Relaxed structures: MoS2 on PtS2

In the stack, the two sheets are strained by up to about 3% to share a cell.

The stack (Mo9Pt7S32), relaxed in r2SCAN+rVV10:
48
Lattice="9.4264 0 0 4.7132 8.1635 0 0 0 22.9851" pbc="T T F"
S 4.04 0.777 7.019
S 10.1 1.944 7.02
S 6.734 3.111 7.019
S 3.365 4.276 7.018
S 9.426 5.442 7.018
S 6.06 6.609 7.019
S 12.12 7.775 7.02
Pt 0 0 8.249
Pt 6.06 1.168 8.246
Pt 2.695 2.333 8.246
Pt 8.753 3.499 8.248
Pt 5.386 4.664 8.244
Pt 11.446 5.83 8.246
Pt 8.08 6.997 8.247
S 2.022 0.393 9.473
S 8.08 1.554 9.475
S 4.715 2.723 9.475
S 10.772 3.883 9.472
S 7.399 5.055 9.47
S 4.041 6.216 9.474
S 10.104 7.387 9.466
S 3.451 1.983 12.859
S 6.591 1.985 12.86
S 9.737 1.985 12.858
S 5.024 4.704 12.858
S 8.17 4.703 12.867
S 11.311 4.71 12.864
S 6.595 7.42 12.862
S 9.734 7.427 12.872
S 12.876 7.429 12.861
Mo 0.31 0.17 14.427
Mo 3.45 0.17 14.431
Mo 6.594 0.171 14.43
Mo 1.881 2.892 14.428
Mo 5.023 2.891 14.428
Mo 8.166 2.89 14.429
Mo 3.453 5.614 14.429
Mo 6.595 5.61 14.429
Mo 9.737 5.613 14.433
S 3.452 1.985 15.996
S 6.595 1.984 15.996
S 9.736 1.985 15.995
S 5.025 4.704 15.995
S 8.164 4.704 15.997
S 11.308 4.705 15.997
S 6.594 7.425 15.996
S 9.735 7.428 15.998
S 12.879 7.427 15.996
